Relaxed structures from a DFT study of the reaction P (adatom) + Si (top layer) → P (top layer) + Si (adatom) (incorporation of an adatom) on clean Si(001)-2×1, strained by −1.5% in its plane

They can include metastable forms and reference structures, such as a clean host or a free molecule. Learned potentials proposed many of the starting structures, and made any amorphous part.

A slab (H32PSi112, net moment 1 μB), relaxed in r2SCAN+rVV10 with the first 64 atoms held:
145
Lattice="15.1441 0 0 0 15.1441 0 0 0 22.5" pbc="T T F"
H 1.893 0.771 6
H 5.679 0.771 6
H 9.465 0.771 6
H 13.251 0.771 6
H 1.893 3.015 6
H 5.679 3.015 6
H 9.465 3.015 6
H 13.251 3.015 6
H 1.893 4.557 6
H 5.679 4.557 6
H 9.465 4.557 6
H 13.251 4.557 6
H 1.893 6.801 6
H 5.679 6.801 6
H 9.465 6.801 6
H 13.251 6.801 6
H 1.893 8.343 6
H 5.679 8.343 6
H 9.465 8.343 6
H 13.251 8.343 6
H 1.893 10.587 6
H 5.679 10.587 6
H 9.465 10.587 6
H 13.251 10.587 6
H 1.893 12.129 6
H 5.679 12.129 6
H 9.465 12.129 6
H 13.251 12.129 6
H 1.893 14.373 6
H 5.679 14.373 6
H 9.465 14.373 6
H 13.251 14.373 6
Si 1.893 1.893 6.98
Si 5.679 1.893 6.98
Si 9.465 1.893 6.98
Si 13.251 1.893 6.98
Si 1.893 5.679 6.98
Si 5.679 5.679 6.98
Si 9.465 5.679 6.98
Si 13.251 5.679 6.98
Si 1.893 9.465 6.98
Si 5.679 9.465 6.98
Si 9.465 9.465 6.98
Si 13.251 9.465 6.98
Si 1.893 13.251 6.98
Si 5.679 13.251 6.98
Si 9.465 13.251 6.98
Si 13.251 13.251 6.98
Si 0 1.893 8.354
Si 3.786 1.893 8.354
Si 7.572 1.893 8.354
Si 11.358 1.893 8.354
Si 0 5.679 8.354
Si 3.786 5.679 8.354
Si 7.572 5.679 8.354
Si 11.358 5.679 8.354
Si 0 9.465 8.354
Si 3.786 9.465 8.354
Si 7.572 9.465 8.354
Si 11.358 9.465 8.354
Si 0 13.251 8.354
Si 3.786 13.251 8.354
Si 7.572 13.251 8.354
Si 11.358 13.251 8.354
Si 0 0.011 9.706
Si 3.845 0.001 9.72
Si 7.554 0.003 9.726
Si 11.406 -0.001 9.724
Si 3.813 3.789 9.727
Si 7.527 3.779 9.742
Si 11.374 3.779 9.734
Si 15.082 3.785 9.728
Si 3.841 7.57 9.72
Si 7.558 7.575 9.733
Si 11.418 7.575 9.724
Si 15.114 7.578 9.739
Si 15.095 11.348 9.709
Si 3.802 11.353 9.724
Si 7.51 11.357 9.729
Si 11.367 11.362 9.725
Si 1.921 0 11.003
Si 1.872 3.791 10.998
Si 9.454 3.756 11.049
Si 1.916 7.576 11.005
Si 9.503 7.591 11.013
Si 9.435 11.346 11.017
Si 1.865 11.355 11.002
Si 9.481 15.12 11.02
Si 13.295 0.036 11.141
Si 5.66 3.801 11.203
Si 13.22 3.792 11.201
Si 5.693 7.567 11.182
Si 13.256 7.601 11.216
Si 5.644 11.333 11.19
Si 13.239 11.332 11.152
Si 5.7 15.141 11.182
Si 1.896 1.898 12.34
Si 1.896 5.68 12.347
Si 9.454 5.685 12.331
Si 1.866 13.25 12.345
Si 9.492 1.837 12.409
Si 1.885 9.468 12.357
Si 9.464 9.476 12.374
Si 9.378 13.236 12.371
Si 13.316 13.264 12.474
Si 5.656 1.894 12.597
Si 13.267 1.89 12.617
Si 5.695 5.696 12.631
Si 13.26 5.694 12.613
Si 5.687 9.438 12.618
Si 5.627 13.238 12.578
Si 13.209 9.495 12.658
Si 11.325 13.267 13.661
Si 3.679 1.776 13.892
Si 0.109 2.015 13.886
Si 7.629 1.995 13.891
Si 0.102 5.572 13.89
Si 7.722 5.709 13.872
Si 11.252 5.743 13.864
Si 3.693 5.795 13.894
Si 3.692 9.348 13.893
Si 7.697 9.454 13.865
Si 0.08 9.593 13.896
Si 7.56 13.029 13.895
Si 0.061 13.141 13.886
Si 3.66 13.353 13.876
Si 11.312 1.77 13.961
Si 11.202 9.606 13.964
Si 2.799 3.789 14.63
Si 0.976 7.587 14.632
Si 2.781 11.347 14.626
Si 0.972 15.139 14.618
Si 8.351 15.067 14.62
Si 10.352 3.769 14.676
Si 10.425 7.631 14.998
P 8.128 7.578 15.144
Si 10.356 11.519 15.113
Si 10.636 14.993 15.18
Si 8.13 3.839 15.303
Si 0.583 3.791 15.393
Si 3.188 7.573 15.388
Si 7.991 11.255 15.392
Si 0.559 11.371 15.392
Si 3.187 15.131 15.382
Si 11.849 13.102 15.987

A slab (H32PSi112, net moment 1 μB), relaxed in r2SCAN+rVV10 with the first 64 atoms held:
145
Lattice="15.1441 0 0 0 15.1441 0 0 0 22.5" pbc="T T F"
H 1.893 0.771 6
H 5.679 0.771 6
H 9.465 0.771 6
H 13.251 0.771 6
H 1.893 3.015 6
H 5.679 3.015 6
H 9.465 3.015 6
H 13.251 3.015 6
H 1.893 4.557 6
H 5.679 4.557 6
H 9.465 4.557 6
H 13.251 4.557 6
H 1.893 6.801 6
H 5.679 6.801 6
H 9.465 6.801 6
H 13.251 6.801 6
H 1.893 8.343 6
H 5.679 8.343 6
H 9.465 8.343 6
H 13.251 8.343 6
H 1.893 10.587 6
H 5.679 10.587 6
H 9.465 10.587 6
H 13.251 10.587 6
H 1.893 12.129 6
H 5.679 12.129 6
H 9.465 12.129 6
H 13.251 12.129 6
H 1.893 14.373 6
H 5.679 14.373 6
H 9.465 14.373 6
H 13.251 14.373 6
Si 1.893 1.893 6.98
Si 5.679 1.893 6.98
Si 9.465 1.893 6.98
Si 13.251 1.893 6.98
Si 1.893 5.679 6.98
Si 5.679 5.679 6.98
Si 9.465 5.679 6.98
Si 13.251 5.679 6.98
Si 1.893 9.465 6.98
Si 5.679 9.465 6.98
Si 9.465 9.465 6.98
Si 13.251 9.465 6.98
Si 1.893 13.251 6.98
Si 5.679 13.251 6.98
Si 9.465 13.251 6.98
Si 13.251 13.251 6.98
Si 0 1.893 8.354
Si 3.786 1.893 8.354
Si 7.572 1.893 8.354
Si 11.358 1.893 8.354
Si 0 5.679 8.354
Si 3.786 5.679 8.354
Si 7.572 5.679 8.354
Si 11.358 5.679 8.354
Si 0 9.465 8.354
Si 3.786 9.465 8.354
Si 7.572 9.465 8.354
Si 11.358 9.465 8.354
Si 0 13.251 8.354
Si 3.786 13.251 8.354
Si 7.572 13.251 8.354
Si 11.358 13.251 8.354
Si 3.8 0.002 9.726
Si 7.511 0.002 9.732
Si 11.36 0.002 9.73
Si 15.093 0.011 9.708
Si 3.846 3.788 9.726
Si 7.564 3.782 9.738
Si 11.415 3.781 9.735
Si 15.11 3.781 9.739
Si 3.8 7.571 9.717
Si 7.525 7.579 9.732
Si 11.393 7.575 9.717
Si 15.081 7.574 9.729
Si 0.001 11.347 9.708
Si 3.848 11.355 9.724
Si 7.549 11.353 9.726
Si 11.408 11.358 9.723
Si 1.861 -0.001 11.003
Si 9.429 0.01 11.031
Si 9.5 3.735 11.038
Si 1.915 3.781 11.001
Si 1.868 7.569 11.001
Si 9.47 7.599 11.005
Si 1.922 11.362 11.005
Si 9.481 11.39 11.013
Si 13.238 0.034 11.149
Si 13.294 11.332 11.142
Si 5.643 0.005 11.191
Si 5.706 3.785 11.195
Si 13.259 3.757 11.225
Si 5.647 7.574 11.177
Si 13.22 7.571 11.204
Si 5.701 11.361 11.195
Si 1.89 5.676 12.343
Si 9.488 5.681 12.299
Si 1.893 9.463 12.342
Si 1.882 1.891 12.351
Si 9.482 1.867 12.437
Si 9.493 9.5 12.357
Si 1.865 13.253 12.354
Si 9.367 13.264 12.37
Si 13.304 13.251 12.47
Si 5.671 1.898 12.615
Si 5.659 5.694 12.604
Si 13.252 5.674 12.618
Si 5.656 9.45 12.605
Si 13.258 9.475 12.618
Si 5.65 13.255 12.604
Si 13.203 1.861 12.672
Si 11.309 13.257 13.65
Si 7.696 5.754 13.807
Si 7.682 9.411 13.823
Si 0.081 1.766 13.894
Si 7.634 1.759 13.922
Si 3.681 2.004 13.889
Si 11.251 5.522 13.886
Si 3.679 5.569 13.896
Si 0.1 5.782 13.892
Si 0.102 9.349 13.886
Si 3.677 9.585 13.9
Si 11.285 9.644 13.946
Si 3.667 13.146 13.879
Si 7.608 13.338 13.902
Si 0.047 13.363 13.886
Si 11.222 1.825 14.018
Si 2.777 0.003 14.627
Si 0.984 3.769 14.631
Si 2.785 7.577 14.631
Si 10.42 7.576 14.563
Si 0.962 11.37 14.623
Si 8.542 3.75 14.667
Si 8.194 11.36 15
P 8.225 7.569 15.117
Si 10.422 14.993 15.119
Si 10.547 11.538 15.179
Si 10.754 3.745 15.374
Si 3.199 3.782 15.389
Si 0.571 7.568 15.391
Si 3.18 11.374 15.388
Si 0.556 15.131 15.39
Si 8.048 15.109 15.415
Si 11.863 13.33 15.979

A slab (H32PSi112, net moment 1 μB), relaxed in r2SCAN+rVV10 with the first 64 atoms held:
145
Lattice="15.1441 0 0 0 15.1441 0 0 0 22.5" pbc="T T F"
H 1.893 0.771 6
H 5.679 0.771 6
H 9.465 0.771 6
H 13.251 0.771 6
H 1.893 3.015 6
H 5.679 3.015 6
H 9.465 3.015 6
H 13.251 3.015 6
H 1.893 4.557 6
H 5.679 4.557 6
H 9.465 4.557 6
H 13.251 4.557 6
H 1.893 6.801 6
H 5.679 6.801 6
H 9.465 6.801 6
H 13.251 6.801 6
H 1.893 8.343 6
H 5.679 8.343 6
H 9.465 8.343 6
H 13.251 8.343 6
H 1.893 10.587 6
H 5.679 10.587 6
H 9.465 10.587 6
H 13.251 10.587 6
H 1.893 12.129 6
H 5.679 12.129 6
H 9.465 12.129 6
H 13.251 12.129 6
H 1.893 14.373 6
H 5.679 14.373 6
H 9.465 14.373 6
H 13.251 14.373 6
Si 1.893 1.893 6.98
Si 5.679 1.893 6.98
Si 9.465 1.893 6.98
Si 13.251 1.893 6.98
Si 1.893 5.679 6.98
Si 5.679 5.679 6.98
Si 9.465 5.679 6.98
Si 13.251 5.679 6.98
Si 1.893 9.465 6.98
Si 5.679 9.465 6.98
Si 9.465 9.465 6.98
Si 13.251 9.465 6.98
Si 1.893 13.251 6.98
Si 5.679 13.251 6.98
Si 9.465 13.251 6.98
Si 13.251 13.251 6.98
Si 0 1.893 8.354
Si 3.786 1.893 8.354
Si 7.572 1.893 8.354
Si 11.358 1.893 8.354
Si 0 5.679 8.354
Si 3.786 5.679 8.354
Si 7.572 5.679 8.354
Si 11.358 5.679 8.354
Si 0 9.465 8.354
Si 3.786 9.465 8.354
Si 7.572 9.465 8.354
Si 11.358 9.465 8.354
Si 0 13.251 8.354
Si 3.786 13.251 8.354
Si 7.572 13.251 8.354
Si 11.358 13.251 8.354
Si 11.414 0.001 9.728
Si 3.813 3.794 9.738
Si 7.513 3.786 9.73
Si 11.378 3.783 9.721
Si 15.101 3.793 9.74
Si 3.835 7.572 9.716
Si 7.565 7.562 9.697
Si 11.421 7.57 9.708
Si 15.128 7.569 9.724
Si 3.801 11.355 9.733
Si 7.523 11.368 9.711
Si 11.367 11.364 9.718
Si 15.08 11.36 9.727
Si 3.84 15.142 9.736
Si 7.54 15.139 9.739
Si 15.135 15.142 9.743
Si 1.885 3.813 11.042
Si 9.446 3.773 11.004
Si 1.914 7.595 11.013
Si 9.495 7.571 10.973
Si 1.858 11.384 11.017
Si 9.438 11.37 11.006
Si 1.927 15.13 11.043
Si 9.485 15.14 11.009
Si 5.716 7.536 11.133
Si 13.27 0.003 11.197
Si 5.66 3.783 11.214
Si 13.223 3.775 11.187
Si 13.268 7.571 11.174
Si 5.677 11.377 11.167
Si 13.207 11.38 11.178
Si 5.688 15.116 11.222
Si 9.443 5.685 12.305
Si 9.416 9.457 12.305
Si 1.902 1.905 12.365
Si 9.461 1.886 12.358
Si 1.927 5.733 12.4
Si 1.816 9.484 12.353
Si 1.915 13.24 12.413
Si 9.449 13.253 12.368
Si 5.761 9.435 12.484
Si 5.675 1.88 12.623
Si 13.246 1.894 12.626
Si 5.717 5.697 12.622
Si 13.247 5.678 12.588
Si 13.208 9.471 12.564
Si 13.235 13.26 12.62
Si 5.634 13.217 12.665
Si 3.76 9.447 13.65
Si 11.241 5.704 13.838
Si 11.216 9.452 13.824
Si 3.695 1.754 13.917
Si 11.253 1.768 13.908
Si 0.102 1.998 13.892
Si 7.663 2.004 13.897
Si 0.073 5.567 13.892
Si 7.729 5.688 13.863
Si 3.753 5.792 13.947
Si 7.688 9.444 13.854
Si 0.003 9.649 13.876
Si 0.075 13.136 13.896
Si 7.642 13.111 13.907
Si 11.247 13.374 13.912
Si 3.65 13.193 13.998
Si 10.313 3.747 14.64
Si 0.805 7.629 14.593
Si 10.285 11.402 14.64
Si 0.98 15.127 14.641
Si 2.824 3.773 14.666
Si 8.539 15.126 14.657
Si 10.397 7.579 14.964
P 8.104 7.571 15.134
Si 2.863 11.213 15.099
Si 3.083 7.716 15.173
Si 8.106 3.846 15.34
Si 8.073 11.27 15.345
Si 10.759 -0.001 15.405
Si 0.598 3.788 15.374
Si 0.485 11.366 15.418
Si 3.185 15.094 15.376
Si 4.318 9.593 15.981

A slab (H32PSi112, net moment 1 μB), relaxed in r2SCAN+rVV10 with the first 64 atoms held:
145
Lattice="15.1441 0 0 0 15.1441 0 0 0 22.5" pbc="T T F"
H 1.893 0.771 6
H 5.679 0.771 6
H 9.465 0.771 6
H 13.251 0.771 6
H 1.893 3.015 6
H 5.679 3.015 6
H 9.465 3.015 6
H 13.251 3.015 6
H 1.893 4.557 6
H 5.679 4.557 6
H 9.465 4.557 6
H 13.251 4.557 6
H 1.893 6.801 6
H 5.679 6.801 6
H 9.465 6.801 6
H 13.251 6.801 6
H 1.893 8.343 6
H 5.679 8.343 6
H 9.465 8.343 6
H 13.251 8.343 6
H 1.893 10.587 6
H 5.679 10.587 6
H 9.465 10.587 6
H 13.251 10.587 6
H 1.893 12.129 6
H 5.679 12.129 6
H 9.465 12.129 6
H 13.251 12.129 6
H 1.893 14.373 6
H 5.679 14.373 6
H 9.465 14.373 6
H 13.251 14.373 6
Si 1.893 1.893 6.98
Si 5.679 1.893 6.98
Si 9.465 1.893 6.98
Si 13.251 1.893 6.98
Si 1.893 5.679 6.98
Si 5.679 5.679 6.98
Si 9.465 5.679 6.98
Si 13.251 5.679 6.98
Si 1.893 9.465 6.98
Si 5.679 9.465 6.98
Si 9.465 9.465 6.98
Si 13.251 9.465 6.98
Si 1.893 13.251 6.98
Si 5.679 13.251 6.98
Si 9.465 13.251 6.98
Si 13.251 13.251 6.98
Si 0 1.893 8.354
Si 3.786 1.893 8.354
Si 7.572 1.893 8.354
Si 11.358 1.893 8.354
Si 0 5.679 8.354
Si 3.786 5.679 8.354
Si 7.572 5.679 8.354
Si 11.358 5.679 8.354
Si 0 9.465 8.354
Si 3.786 9.465 8.354
Si 7.572 9.465 8.354
Si 11.358 9.465 8.354
Si 0 13.251 8.354
Si 3.786 13.251 8.354
Si 7.572 13.251 8.354
Si 11.358 13.251 8.354
Si 7.51 0 9.729
Si 11.374 0.001 9.723
Si 3.842 3.79 9.739
Si 7.534 3.789 9.734
Si 11.415 3.784 9.726
Si 15.135 3.79 9.742
Si 3.788 7.574 9.726
Si 7.526 7.562 9.704
Si 11.381 7.569 9.709
Si 15.078 7.572 9.729
Si 3.84 11.356 9.723
Si 7.573 11.37 9.701
Si 11.416 11.36 9.722
Si 15.121 11.36 9.727
Si 3.808 15.138 9.735
Si 15.098 15.137 9.739
Si 9.44 0.004 11.006
Si 1.927 3.805 11.043
Si 9.478 3.776 10.997
Si 1.853 7.553 11.024
Si 9.449 7.57 10.979
Si 1.912 11.338 11.012
Si 9.487 11.369 11.001
Si 1.883 15.122 11.04
Si 5.669 7.539 11.14
Si 5.732 11.391 11.141
Si 5.654 0.011 11.207
Si 13.222 0.006 11.188
Si 5.692 3.815 11.227
Si 13.272 3.786 11.197
Si 13.209 7.556 11.185
Si 13.268 11.353 11.19
Si 9.493 5.678 12.311
Si 9.482 9.463 12.31
Si 9.469 13.256 12.348
Si 1.905 1.887 12.364
Si 9.464 1.893 12.353
Si 1.921 5.695 12.416
Si 1.818 9.456 12.363
Si 1.926 13.202 12.394
Si 5.752 9.463 12.462
Si 5.682 1.908 12.63
Si 13.255 1.891 12.617
Si 13.234 5.673 12.62
Si 13.187 9.451 12.59
Si 5.708 13.246 12.614
Si 13.233 13.255 12.597
Si 5.636 5.724 12.664
Si 3.768 9.473 13.655
Si 7.699 5.8 13.823
Si 7.683 9.354 13.821
Si 0.106 1.784 13.892
Si 7.676 1.802 13.901
Si 3.698 2.036 13.917
Si 11.263 2.002 13.89
Si 11.224 5.599 13.873
Si 0.077 5.789 13.894
Si 15.14 9.275 13.883
Si 11.204 9.543 13.871
Si 3.749 13.144 13.943
Si 11.257 13.146 13.893
Si 0.072 13.356 13.881
Si 7.687 13.357 13.896
Si 3.655 5.74 14.006
Si 10.367 0.005 14.632
Si 0.982 3.799 14.642
Si 0.797 11.295 14.594
Si 8.575 11.344 14.643
Si 2.821 0.018 14.664
Si 8.586 3.807 14.654
Si 10.535 7.57 14.922
Si 2.866 7.719 15.109
P 8.223 7.579 15.164
Si 3.081 11.215 15.165
Si 8.154 0.006 15.393
Si 3.189 3.837 15.38
Si 10.796 3.801 15.359
Si 0.49 7.557 15.416
Si 10.786 11.343 15.359
Si 0.597 15.133 15.368
Si 4.315 9.35 15.984

A slab (H32PSi112, net moment 1 μB), relaxed in r2SCAN+rVV10 with the first 64 atoms held:
145
Lattice="15.1441 0 0 0 15.1441 0 0 0 22.5" pbc="T T F"
H 1.893 0.771 6
H 5.679 0.771 6
H 9.465 0.771 6
H 13.251 0.771 6
H 1.893 3.015 6
H 5.679 3.015 6
H 9.465 3.015 6
H 13.251 3.015 6
H 1.893 4.557 6
H 5.679 4.557 6
H 9.465 4.557 6
H 13.251 4.557 6
H 1.893 6.801 6
H 5.679 6.801 6
H 9.465 6.801 6
H 13.251 6.801 6
H 1.893 8.343 6
H 5.679 8.343 6
H 9.465 8.343 6
H 13.251 8.343 6
H 1.893 10.587 6
H 5.679 10.587 6
H 9.465 10.587 6
H 13.251 10.587 6
H 1.893 12.129 6
H 5.679 12.129 6
H 9.465 12.129 6
H 13.251 12.129 6
H 1.893 14.373 6
H 5.679 14.373 6
H 9.465 14.373 6
H 13.251 14.373 6
Si 1.893 1.893 6.98
Si 5.679 1.893 6.98
Si 9.465 1.893 6.98
Si 13.251 1.893 6.98
Si 1.893 5.679 6.98
Si 5.679 5.679 6.98
Si 9.465 5.679 6.98
Si 13.251 5.679 6.98
Si 1.893 9.465 6.98
Si 5.679 9.465 6.98
Si 9.465 9.465 6.98
Si 13.251 9.465 6.98
Si 1.893 13.251 6.98
Si 5.679 13.251 6.98
Si 9.465 13.251 6.98
Si 13.251 13.251 6.98
Si 0 1.893 8.354
Si 3.786 1.893 8.354
Si 7.572 1.893 8.354
Si 11.358 1.893 8.354
Si 0 5.679 8.354
Si 3.786 5.679 8.354
Si 7.572 5.679 8.354
Si 11.358 5.679 8.354
Si 0 9.465 8.354
Si 3.786 9.465 8.354
Si 7.572 9.465 8.354
Si 11.358 9.465 8.354
Si 0 13.251 8.354
Si 3.786 13.251 8.354
Si 7.572 13.251 8.354
Si 11.358 13.251 8.354
Si 3.836 0.01 9.709
Si 11.42 0.001 9.73
Si 15.132 0.003 9.723
Si 3.826 3.783 9.743
Si 7.52 3.783 9.739
Si 11.363 3.781 9.739
Si 15.087 3.787 9.725
Si 3.845 7.572 9.723
Si 7.544 7.578 9.725
Si 11.405 7.58 9.729
Si 15.128 7.571 9.722
Si 3.791 11.345 9.709
Si 7.522 11.358 9.723
Si 11.38 11.357 9.722
Si 15.089 11.357 9.72
Si 7.566 15.142 9.729
Si 1.923 0.003 11.003
Si 9.5 0.023 11.025
Si 1.874 3.783 11.001
Si 9.434 3.76 11.048
Si 1.917 7.568 11.003
Si 9.474 7.598 11.014
Si 1.868 11.358 11.003
Si 9.452 11.385 11.012
Si 5.69 0.029 11.153
Si 13.289 0.018 11.185
Si 5.679 3.768 11.234
Si 13.225 3.787 11.189
Si 5.697 7.561 11.195
Si 13.275 7.569 11.18
Si 5.639 11.311 11.151
Si 13.231 11.365 11.179
Si 1.894 5.675 12.347
Si 9.429 5.695 12.327
Si 1.889 9.463 12.344
Si 1.914 13.252 12.345
Si 1.898 1.893 12.354
Si 9.432 1.875 12.425
Si 9.405 9.509 12.362
Si 9.54 13.267 12.365
Si 5.603 13.237 12.467
Si 13.247 1.905 12.618
Si 5.693 5.685 12.636
Si 13.258 5.686 12.604
Si 5.667 9.447 12.625
Si 13.281 9.463 12.586
Si 13.297 13.261 12.585
Si 5.715 1.861 12.663
Si 7.59 13.209 13.652
Si 11.239 5.714 13.841
Si 11.271 9.448 13.829
Si 3.699 1.767 13.894
Si 11.269 1.77 13.91
Si 0.096 2.009 13.892
Si 0.097 5.565 13.89
Si 7.71 5.678 13.885
Si 3.689 5.784 13.892
Si 3.677 9.339 13.892
Si 7.657 9.449 13.924
Si 0.104 9.587 13.897
Si 0.122 13.149 13.877
Si 3.721 13.359 13.885
Si 11.352 13.453 13.895
Si 7.689 1.842 14.007
Si 1.007 0.01 14.625
Si 10.328 3.747 14.648
Si 2.805 3.773 14.632
Si 0.983 7.572 14.63
Si 2.816 11.36 14.621
Si 10.488 11.459 14.598
Si 10.414 7.591 14.976
Si 8.478 14.989 15.118
P 8.125 7.568 15.171
Si 8.208 11.439 15.16
Si 8.128 3.807 15.309
Si 10.859 0.011 15.435
Si 0.587 3.786 15.39
Si 3.193 7.562 15.393
Si 0.598 11.374 15.387
Si 3.226 15.131 15.39
Si 7.019 13.358 15.977
